Relaxed structures from a DFT study of an adlayer of TaCp on N-terminated ε-TaN(10-11)

They can include metastable forms and reference structures, such as a clean host or a free molecule. Learned potentials proposed many of the starting structures, and made any amorphous part.

A slab (C35H35N84Ta91), relaxed in rev-vdW-DF2 with the first 98 atoms held:
245
Lattice="14.9646 0 0 -5.2147 13.088 0 0 0 27.5" pbc="T T F"
N 11.251 1.442 6
N 1.955 3.312 6
N 7.623 5.182 6
N -1.673 7.051 6
N 3.996 8.921 6
N 9.664 10.791 6
N 0.368 12.661 6
Ta 7.607 0.112 6.553
Ta 13.276 1.981 6.553
Ta 3.98 3.851 6.553
Ta 9.648 5.721 6.553
Ta 0.352 7.59 6.553
Ta 6.02 9.46 6.553
Ta -3.276 11.33 6.553
N 3.023 0.073 6.961
Ta 1.599 1.541 6.961
N 8.692 1.943 6.961
Ta 7.267 3.411 6.961
N -0.604 3.812 6.961
Ta -2.029 5.281 6.961
N 5.064 5.682 6.961
Ta 3.64 7.15 6.961
N 10.732 7.552 6.961
Ta 9.308 9.02 6.961
N 1.436 9.422 6.961
Ta 0.012 10.89 6.961
N 7.105 11.291 6.961
Ta 5.68 12.76 6.961
Ta 4.886 1.101 7.369
Ta 10.555 2.971 7.369
Ta 1.259 4.841 7.369
Ta 6.927 6.711 7.369
Ta -2.369 8.58 7.369
Ta 3.3 10.45 7.369
Ta 8.968 12.32 7.369
N -0.182 1.239 7.922
N 5.487 3.109 7.922
N 11.155 4.979 7.922
N 1.859 6.848 7.922
N 7.527 8.718 7.922
N -1.769 10.588 7.922
N 3.9 12.457 7.922
N 6.716 0.673 8.447
N 12.385 2.542 8.447
N 3.089 4.412 8.447
N 8.757 6.282 8.447
N -0.539 8.151 8.447
N 5.129 10.021 8.447
N -4.167 11.891 8.447
Ta 8.741 1.212 9
Ta -0.555 3.081 9
Ta 5.113 4.951 9
Ta 10.782 6.821 9
Ta 1.486 8.69 9
Ta 7.154 10.56 9
Ta -2.142 12.43 9
Ta 12.029 0.772 9.408
N 4.157 1.173 9.408
Ta 2.733 2.641 9.408
N 9.826 3.043 9.408
Ta 8.401 4.511 9.408
N 0.529 4.912 9.408
Ta -0.895 6.381 9.408
N 6.198 6.782 9.408
Ta 4.773 8.251 9.408
N -3.098 8.652 9.408
Ta 10.442 10.12 9.408
N 2.57 10.521 9.408
Ta 1.146 11.99 9.408
N 8.239 12.391 9.408
Ta 0.352 0.332 9.816
Ta 6.02 2.201 9.816
Ta 11.689 4.071 9.816
Ta 2.393 5.941 9.816
Ta 8.061 7.811 9.816
Ta -1.235 9.68 9.816
Ta 4.433 11.55 9.816
N 10.248 0.469 10.369
N 0.952 2.339 10.369
N 6.62 4.209 10.369
N 12.289 6.078 10.369
N 2.993 7.948 10.369
N 8.661 9.818 10.369
N -0.635 11.688 10.369
N 7.85 1.772 10.894
N -1.446 3.642 10.894
N 4.223 5.512 10.894
N 9.891 7.382 10.894
N 0.595 9.251 10.894
N 6.263 11.121 10.894
N -3.033 12.991 10.894
Ta 4.206 0.442 11.447
Ta 9.875 2.312 11.447
Ta 0.579 4.181 11.447
Ta 6.247 6.051 11.447
Ta -3.049 7.921 11.447
Ta 2.619 9.79 11.447
Ta 8.288 11.66 11.447
N 14.593 0.409 11.836
N 5.299 2.29 11.838
N 10.969 4.157 11.84
N 1.67 6.022 11.838
N 7.337 7.89 11.837
N -1.957 9.768 11.838
N 3.715 11.635 11.837
Ta 7.507 0.007 11.871
Ta 13.168 1.872 11.865
Ta 3.869 3.747 11.876
Ta 9.547 5.616 11.869
Ta 0.249 7.484 11.868
Ta 5.907 9.352 11.867
Ta -3.384 11.228 11.874
Ta 1.504 1.427 12.254
Ta 7.177 3.311 12.271
Ta 12.838 5.179 12.276
Ta 3.543 7.04 12.271
Ta 9.216 8.914 12.256
Ta -0.087 10.792 12.268
Ta 5.59 12.652 12.275
N 11.387 1.559 12.806
N 2.079 3.424 12.801
N 7.764 5.301 12.81
N -1.535 7.168 12.81
N 4.128 9.03 12.807
N 9.794 10.911 12.806
N 0.508 12.778 12.808
N 3.323 0.976 13.344
N 8.985 2.851 13.344
N 5.353 6.569 13.348
N 11.032 8.468 13.343
N 1.728 10.332 13.34
N -0.313 4.708 13.356
N 7.402 12.17 13.36
Ta 5.341 1.559 13.865
Ta 11.001 3.436 13.874
Ta 1.706 5.287 13.867
Ta 7.378 7.164 13.867
Ta -1.918 9.043 13.868
Ta 3.749 10.909 13.871
Ta 9.421 12.77 13.868
N 0.767 1.489 14.226
N 8.485 8.979 14.226
Ta 8.595 1.075 14.308
Ta -0.685 2.906 14.314
N 6.423 3.431 14.291
Ta 4.946 4.799 14.317
N 12.069 5.304 14.309
Ta 10.605 6.707 14.315
N 2.788 7.145 14.297
Ta 1.335 8.549 14.288
Ta 7.02 10.376 14.332
N -0.855 10.919 14.29
Ta -2.332 12.305 14.319
N 4.836 12.766 14.308
Ta 12.009 0.708 14.69
Ta 2.656 2.549 14.693
Ta 8.371 4.464 14.706
Ta -0.938 6.314 14.699
Ta 4.732 8.172 14.69
Ta 10.384 10.063 14.705
Ta 1.096 11.917 14.696
N 6.761 0.789 15.291
N 12.416 2.659 15.275
N 3.095 4.491 15.343
N 8.794 6.459 15.28
N -0.486 8.278 15.272
N 5.134 10.115 15.305
N -4.154 12.023 15.33
Ta 0.934 0.855 16.199
Ta 6.684 2.595 16.16
Ta 12.406 4.458 16.162
Ta 3.022 6.305 16.172
Ta 8.616 8.376 16.201
Ta -0.562 10.09 16.151
Ta 5.156 11.909 16.166
H 2.803 9.407 16.813
H 9.985 1.882 16.91
H 6.061 5.592 16.893
H 12.577 0.99 16.987
H -0.863 7.027 17.016
H 8.682 4.915 17.098
H -1.65 12.795 17.098
H 11.396 7.161 17.204
H 5.264 8.323 17.233
H 1.066 12.648 17.16
C 11.667 0.432 17.257
C 7.826 4.257 17.297
C -1.532 6.196 17.265
C 3.012 8.48 17.346
C 10.335 0.967 17.385
C 6.448 4.69 17.365
C 0.372 11.828 17.356
C 4.299 7.856 17.451
C -1.067 11.968 17.491
C 12.015 6.341 17.552
H 1.605 3.492 17.673
H -0.92 2.502 17.904
C 1.321 2.479 17.948
C -1.09 4.98 17.939
H 9.167 10.851 17.931
H -0.06 4.65 17.987
C 2.048 7.627 17.95
H 0.978 7.806 17.983
C 6.49 12.289 18.028
C 9.55 0.028 18.108
C -0.001 1.96 18.071
C 7.911 3.026 18.084
C 5.7 3.705 18.068
H 6.659 9.767 18.098
C 8.907 9.811 18.12
C 0.733 10.608 18.067
C 2.228 1.415 18.217
H 3.313 1.492 18.208
H 4.62 3.712 18.208
C 4.12 6.645 18.226
C 7.602 9.239 18.182
C -1.558 10.823 18.192
H 7.382 11.714 18.224
H 8.484 0.115 18.311
C 11.607 5.197 18.305
C 9.851 8.758 18.274
H 10.931 8.871 18.281
H 1.747 10.29 18.272
C 0.092 0.582 18.441
H 8.832 2.543 18.386
C 7.743 7.834 18.387
H -2.601 10.592 18.39
C 1.467 0.256 18.538
C 2.732 6.52 18.535
H 6.94 7.116 18.517
C 9.129 7.545 18.45
C 6.6 2.715 18.557
C 12.752 4.406 18.591
H 10.603 4.957 18.645
H 4.911 6.014 18.609
H 9.556 6.566 18.615
C -0.453 10.023 18.586
C 5.189 12.063 18.562
H 9.006 13.018 18.671
H -3.347 12.381 18.826
H 2.272 5.724 19.118
H -0.523 9.094 19.15
H 6.321 1.851 19.158
H 12.737 3.488 19.174
H 4.88 11.225 19.184

A slab (C35H35N84Ta91), relaxed in rev-vdW-DF2 with the first 98 atoms held:
245
Lattice="14.9646 0 0 -5.2147 13.088 0 0 0 27.5" pbc="T T F"
N 11.251 1.442 6
N 1.955 3.312 6
N 7.623 5.182 6
N -1.673 7.051 6
N 3.996 8.921 6
N 9.664 10.791 6
N 0.368 12.661 6
Ta 7.607 0.112 6.553
Ta 13.276 1.981 6.553
Ta 3.98 3.851 6.553
Ta 9.648 5.721 6.553
Ta 0.352 7.59 6.553
Ta 6.02 9.46 6.553
Ta -3.276 11.33 6.553
N 3.023 0.073 6.961
Ta 1.599 1.541 6.961
N 8.692 1.943 6.961
Ta 7.267 3.411 6.961
N -0.604 3.812 6.961
Ta -2.029 5.281 6.961
N 5.064 5.682 6.961
Ta 3.64 7.15 6.961
N 10.732 7.552 6.961
Ta 9.308 9.02 6.961
N 1.436 9.422 6.961
Ta 0.012 10.89 6.961
N 7.105 11.291 6.961
Ta 5.68 12.76 6.961
Ta 4.886 1.101 7.369
Ta 10.555 2.971 7.369
Ta 1.259 4.841 7.369
Ta 6.927 6.711 7.369
Ta -2.369 8.58 7.369
Ta 3.3 10.45 7.369
Ta 8.968 12.32 7.369
N -0.182 1.239 7.922
N 5.487 3.109 7.922
N 11.155 4.979 7.922
N 1.859 6.848 7.922
N 7.527 8.718 7.922
N -1.769 10.588 7.922
N 3.9 12.457 7.922
N 6.716 0.673 8.447
N 12.385 2.542 8.447
N 3.089 4.412 8.447
N 8.757 6.282 8.447
N -0.539 8.151 8.447
N 5.129 10.021 8.447
N -4.167 11.891 8.447
Ta 8.741 1.212 9
Ta -0.555 3.081 9
Ta 5.113 4.951 9
Ta 10.782 6.821 9
Ta 1.486 8.69 9
Ta 7.154 10.56 9
Ta -2.142 12.43 9
Ta 12.029 0.772 9.408
N 4.157 1.173 9.408
Ta 2.733 2.641 9.408
N 9.826 3.043 9.408
Ta 8.401 4.511 9.408
N 0.529 4.912 9.408
Ta -0.895 6.381 9.408
N 6.198 6.782 9.408
Ta 4.773 8.251 9.408
N -3.098 8.652 9.408
Ta 10.442 10.12 9.408
N 2.57 10.521 9.408
Ta 1.146 11.99 9.408
N 8.239 12.391 9.408
Ta 0.352 0.332 9.816
Ta 6.02 2.201 9.816
Ta 11.689 4.071 9.816
Ta 2.393 5.941 9.816
Ta 8.061 7.811 9.816
Ta -1.235 9.68 9.816
Ta 4.433 11.55 9.816
N 10.248 0.469 10.369
N 0.952 2.339 10.369
N 6.62 4.209 10.369
N 12.289 6.078 10.369
N 2.993 7.948 10.369
N 8.661 9.818 10.369
N -0.635 11.688 10.369
N 7.85 1.772 10.894
N -1.446 3.642 10.894
N 4.223 5.512 10.894
N 9.891 7.382 10.894
N 0.595 9.251 10.894
N 6.263 11.121 10.894
N -3.033 12.991 10.894
Ta 4.206 0.442 11.447
Ta 9.875 2.312 11.447
Ta 0.579 4.181 11.447
Ta 6.247 6.051 11.447
Ta -3.049 7.921 11.447
Ta 2.619 9.79 11.447
Ta 8.288 11.66 11.447
N 14.592 0.411 11.837
N 5.298 2.289 11.839
N 10.97 4.155 11.836
N 1.669 6.018 11.836
N 7.34 7.899 11.838
N -1.955 9.766 11.84
N 3.711 11.63 11.838
Ta 7.504 0.005 11.868
Ta 13.163 1.873 11.867
Ta 3.872 3.749 11.874
Ta 9.548 5.615 11.87
Ta 0.243 7.481 11.865
Ta 5.91 9.356 11.876
Ta -3.376 11.226 11.869
Ta 1.507 1.435 12.256
Ta 7.168 3.314 12.269
Ta 12.845 5.173 12.275
Ta 3.545 7.036 12.254
Ta 9.218 8.92 12.27
Ta -0.086 10.788 12.277
Ta 5.583 12.648 12.271
N 11.383 1.551 12.807
N 2.085 3.432 12.805
N 7.763 5.299 12.808
N -1.537 7.167 12.806
N 4.12 9.033 12.802
N 9.805 10.91 12.81
N 0.506 12.777 12.81
N 3.323 0.989 13.343
N 8.983 2.853 13.339
N 5.364 6.584 13.345
N 11.026 8.461 13.345
N 7.394 12.178 13.348
N -0.308 4.69 13.36
N 1.729 10.316 13.357
Ta 5.337 1.563 13.869
Ta 11.004 3.429 13.871
Ta 1.712 5.291 13.867
Ta 7.383 7.168 13.865
Ta -1.922 9.045 13.875
Ta 3.747 10.895 13.867
Ta 9.419 12.773 13.867
N 0.776 1.5 14.226
N 2.809 7.096 14.226
Ta 8.591 1.069 14.287
Ta -0.689 2.897 14.333
N 6.4 3.44 14.292
Ta 4.923 4.825 14.32
N 12.091 5.286 14.308
Ta 10.637 6.684 14.306
Ta 1.357 8.514 14.316
N 8.465 9.04 14.291
Ta 6.988 10.407 14.316
N -0.854 10.913 14.31
Ta -2.318 12.315 14.315
N 4.829 12.754 14.298
Ta 11.987 0.693 14.688
Ta 2.675 2.584 14.705
Ta 8.352 4.438 14.696
Ta -0.915 6.316 14.69
Ta 4.697 8.157 14.694
Ta 10.412 10.073 14.706
Ta 1.104 11.922 14.698
N 6.77 0.798 15.27
N 12.389 2.633 15.308
N 3.102 4.545 15.328
N 8.804 6.398 15.288
N -0.509 8.266 15.277
N 5.137 10.099 15.343
N -4.128 12.069 15.278
Ta 0.908 0.896 16.201
Ta 6.7 2.609 16.151
Ta 12.411 4.428 16.165
Ta 2.973 6.465 16.2
Ta 8.727 8.205 16.159
Ta -0.512 10.064 16.163
Ta 5.066 11.912 16.172
H 10.108 1.927 16.811
H -2.92 7.493 16.906
H 8.071 11.185 16.907
H -0.337 6.581 16.992
H 1.211 12.617 17.007
H 8.308 5.188 17.142
H 5.591 5.292 17.11
H 10.702 10.543 17.097
H -1.493 12.777 17.214
H 12.544 0.803 17.258
C 10.295 0.997 17.347
C 7.63 4.355 17.343
C -1.251 6.032 17.262
C 9.856 9.872 17.295
C 0.535 11.793 17.26
C -2.58 6.576 17.384
C 8.472 10.287 17.374
C 11.57 0.356 17.476
C 6.191 4.474 17.498
C -0.878 11.951 17.559
H 3.662 9.066 17.729
C 9.309 0.16 17.935
H 1.449 3.365 17.942
H 1.124 8.096 17.926
C 0.971 10.573 17.929
H 8.242 0.356 17.95
C 8.019 3.142 18.05
C -1.227 4.8 18.033
C 3.365 8.052 17.983
H 1.998 10.233 17.965
C 1.197 2.324 18.127
H 13.914 2.267 18.115
C 11.588 5.643 18.102
C 2.037 7.543 18.089
C 9.962 8.64 18.078
C 7.743 9.29 18.08
C -0.104 1.744 18.192
H 9.041 2.838 18.239
C 5.726 3.324 18.209
H -0.342 4.215 18.231
C 4.26 6.973 18.236
H 5.345 7.041 18.236
H 6.664 9.283 18.228
C 6.146 12.236 18.245
C 2.148 1.275 18.27
H 3.227 1.395 18.271
H 10.522 5.738 18.298
C -1.291 10.811 18.313
C 1.434 0.057 18.442
C 0.046 0.337 18.388
H 4.691 3.078 18.428
C 2.115 6.158 18.432
H 10.891 8.167 18.37
C 3.486 5.816 18.529
C 4.752 12.129 18.529
H 8.998 12.701 18.516
C 6.849 2.541 18.588
C 12.432 4.583 18.56
H 1.271 5.511 18.643
C 8.66 8.311 18.559
C -0.152 10.009 18.59
H 6.921 11.589 18.636
H -3.348 12.167 18.596
H -2.294 10.579 18.662
H 3.874 4.841 18.794
H 4.269 11.341 19.105
H 6.801 1.614 19.157
H 12.115 3.747 19.181
H 8.396 7.441 19.159
H -0.172 9.092 19.174

A slab (C40H40N84Ta92), relaxed in rev-vdW-DF2 with the first 98 atoms held:
256
Lattice="14.9646 0 0 -5.2147 13.088 0 0 0 27.5" pbc="T T F"
N 11.251 1.442 6
N 1.955 3.312 6
N 7.623 5.182 6
N -1.673 7.051 6
N 3.996 8.921 6
N 9.664 10.791 6
N 0.368 12.661 6
Ta 7.607 0.112 6.553
Ta 13.276 1.981 6.553
Ta 3.98 3.851 6.553
Ta 9.648 5.721 6.553
Ta 0.352 7.59 6.553
Ta 6.02 9.46 6.553
Ta -3.276 11.33 6.553
N 3.023 0.073 6.961
Ta 1.599 1.541 6.961
N 8.692 1.943 6.961
Ta 7.267 3.411 6.961
N -0.604 3.812 6.961
Ta -2.029 5.281 6.961
N 5.064 5.682 6.961
Ta 3.64 7.15 6.961
N 10.732 7.552 6.961
Ta 9.308 9.02 6.961
N 1.436 9.422 6.961
Ta 0.012 10.89 6.961
N 7.105 11.291 6.961
Ta 5.68 12.76 6.961
Ta 4.886 1.101 7.369
Ta 10.555 2.971 7.369
Ta 1.259 4.841 7.369
Ta 6.927 6.711 7.369
Ta -2.369 8.58 7.369
Ta 3.3 10.45 7.369
Ta 8.968 12.32 7.369
N -0.182 1.239 7.922
N 5.487 3.109 7.922
N 11.155 4.979 7.922
N 1.859 6.848 7.922
N 7.527 8.718 7.922
N -1.769 10.588 7.922
N 3.9 12.457 7.922
N 6.716 0.673 8.447
N 12.385 2.542 8.447
N 3.089 4.412 8.447
N 8.757 6.282 8.447
N -0.539 8.151 8.447
N 5.129 10.021 8.447
N -4.167 11.891 8.447
Ta 8.741 1.212 9
Ta -0.555 3.081 9
Ta 5.113 4.951 9
Ta 10.782 6.821 9
Ta 1.486 8.69 9
Ta 7.154 10.56 9
Ta -2.142 12.43 9
Ta 12.029 0.772 9.408
N 4.157 1.173 9.408
Ta 2.733 2.641 9.408
N 9.826 3.043 9.408
Ta 8.401 4.511 9.408
N 0.529 4.912 9.408
Ta -0.895 6.381 9.408
N 6.198 6.782 9.408
Ta 4.773 8.251 9.408
N -3.098 8.652 9.408
Ta 10.442 10.12 9.408
N 2.57 10.521 9.408
Ta 1.146 11.99 9.408
N 8.239 12.391 9.408
Ta 0.352 0.332 9.816
Ta 6.02 2.201 9.816
Ta 11.689 4.071 9.816
Ta 2.393 5.941 9.816
Ta 8.061 7.811 9.816
Ta -1.235 9.68 9.816
Ta 4.433 11.55 9.816
N 10.248 0.469 10.369
N 0.952 2.339 10.369
N 6.62 4.209 10.369
N 12.289 6.078 10.369
N 2.993 7.948 10.369
N 8.661 9.818 10.369
N -0.635 11.688 10.369
N 7.85 1.772 10.894
N -1.446 3.642 10.894
N 4.223 5.512 10.894
N 9.891 7.382 10.894
N 0.595 9.251 10.894
N 6.263 11.121 10.894
N -3.033 12.991 10.894
Ta 4.206 0.442 11.447
Ta 9.875 2.312 11.447
Ta 0.579 4.181 11.447
Ta 6.247 6.051 11.447
Ta -3.049 7.921 11.447
Ta 2.619 9.79 11.447
Ta 8.288 11.66 11.447
N 14.58 0.404 11.848
N 10.971 4.156 11.84
N 1.673 6.023 11.844
N 7.333 7.9 11.834
N -1.949 9.749 11.837
Ta 7.502 0.009 11.887
Ta 13.163 1.873 11.866
N 5.3 2.271 11.853
Ta 3.883 3.737 11.857
Ta 9.55 5.621 11.862
Ta 0.256 7.483 11.874
Ta 5.901 9.351 11.861
Ta -3.378 11.215 11.855
N 3.71 11.628 11.854
Ta 7.184 3.301 12.248
Ta 1.476 1.423 12.256
Ta 12.844 5.179 12.276
Ta 3.547 7.044 12.286
Ta 9.213 8.918 12.263
Ta -0.081 10.782 12.255
Ta 5.574 12.654 12.28
N 11.37 1.565 12.786
N 2.094 3.435 12.772
N 7.761 5.315 12.784
N -1.526 7.162 12.81
N 4.135 9.037 12.826
N 9.803 10.924 12.803
N 0.486 12.799 12.814
N 8.999 2.849 13.338
N -0.301 4.719 13.333
N 1.737 10.339 13.34
N 7.378 12.186 13.307
N 3.29 0.955 13.383
N 5.364 6.585 13.352
N 11.035 8.461 13.355
Ta 5.333 1.575 13.913
Ta 11.005 3.431 13.861
Ta 1.719 5.291 13.872
Ta 7.386 7.187 13.87
Ta -1.892 9.018 13.872
Ta 3.766 10.919 13.909
Ta 9.444 12.767 13.932
N 6.494 3.37 14.204
N 8.488 8.986 14.245
N -0.805 10.833 14.233
Ta 8.582 1.07 14.316
N 0.735 1.512 14.259
Ta -0.682 2.94 14.274
Ta 5.038 4.785 14.31
N 12.088 5.31 14.311
Ta 10.604 6.7 14.322
N 2.799 7.124 14.324
Ta 1.351 8.56 14.322
Ta -2.323 12.203 14.297
Ta 7.057 10.444 14.39
N 4.837 12.746 14.431
Ta 2.58 2.548 14.62
Ta 11.992 0.649 14.683
Ta 8.377 4.511 14.655
Ta -0.901 6.324 14.703
Ta 4.738 8.157 14.709
Ta 10.36 10.036 14.713
Ta 1.071 11.926 14.686
N 3.142 4.467 15.196
N -4.079 11.951 15.153
N 6.763 0.814 15.32
N 12.428 2.608 15.277
N 8.792 6.502 15.273
N -0.469 8.29 15.312
N 5.171 10.107 15.28
Ta 12.434 4.409 16.143
Ta 6.716 2.779 16.185
Ta -0.703 10.19 16.193
Ta 3.04 6.224 16.281
Ta 8.592 8.437 16.261
H 1.676 1.609 16.399
Ta 5.262 11.805 16.367
H -0.269 1.784 16.607
Ta 8.022 12.088 16.602
H 9.181 4.721 16.735
H 2.452 9.237 16.723
Ta 4.109 3.538 16.821
H 5.099 8.488 16.996
C 2.393 2.135 17.068
C 8.297 4.191 17.149
H -0.181 6.297 17.066
H -2.684 7.387 17.084
H 3.984 0.555 17.238
H 6.657 5.71 17.228
C 4.209 7.878 17.229
C 2.826 8.355 17.238
H 2.278 11.165 17.168
H 8.17 0.618 17.254
C 14.363 1.051 17.332
C -1.118 5.807 17.365
C -2.408 6.425 17.516
C 7.048 4.752 17.558
H -4.066 12.78 17.552
C 3.504 1.422 17.681
H 9.352 2.325 17.731
C 3.17 11.549 17.663
C 3.535 12.917 17.712
H 12.296 1.764 17.756
C 8.45 2.92 17.814
H 1.308 3.99 17.77
C 2.087 3.258 17.939
H -2.409 12.093 17.894
C -5.053 13.077 17.882
C 13.092 1.058 17.96
C -1.189 4.514 18.031
C 2.076 7.504 18.088
H -3.023 9.489 18.115
C -1.701 11.295 18.065
H -0.388 3.803 18.181
C 11.695 5.501 18.166
C 4.26 6.749 18.173
C -2.032 9.915 18.199
C -0.293 11.436 18.235
H 0.282 12.36 18.234
C 6.37 3.769 18.339
H 1.009 7.563 18.257
C 9.825 8.069 18.331
C 9.437 9.43 18.304
H 10.115 10.268 18.262
H 10.642 5.641 18.383
C 8.658 7.275 18.439
H 10.845 7.719 18.355
C 7.534 8.138 18.441
C 8.015 9.479 18.389
C 4.159 10.817 18.365
C 4.745 13.037 18.445
C 7.273 2.651 18.546
C 12.453 4.355 18.537
H 8.621 6.196 18.518
C -0.838 9.208 18.469
C 0.24 10.132 18.469
H 7.385 10.362 18.462
H 5.161 6.285 18.557
H 6.497 7.848 18.558
H -0.784 8.137 18.636
H 4.165 9.754 18.565
H 10.491 0.868 18.672
C 2.945 6.571 18.69
H 1.278 9.906 18.683
C 5.135 11.728 18.84
C 13.083 0.013 18.915
C 3.842 2.083 18.871
H 5.469 3.971 18.923
C 9.122 12.443 18.868
C 3.015 3.228 19.024
H 12.082 3.513 19.115
H 7.077 1.777 19.163
H 2.633 5.811 19.398
H 4.659 1.804 19.533
H 5.95 11.447 19.493
H 9.425 11.636 19.525
H 7.09 12.915 19.643
H 3.042 3.905 19.873
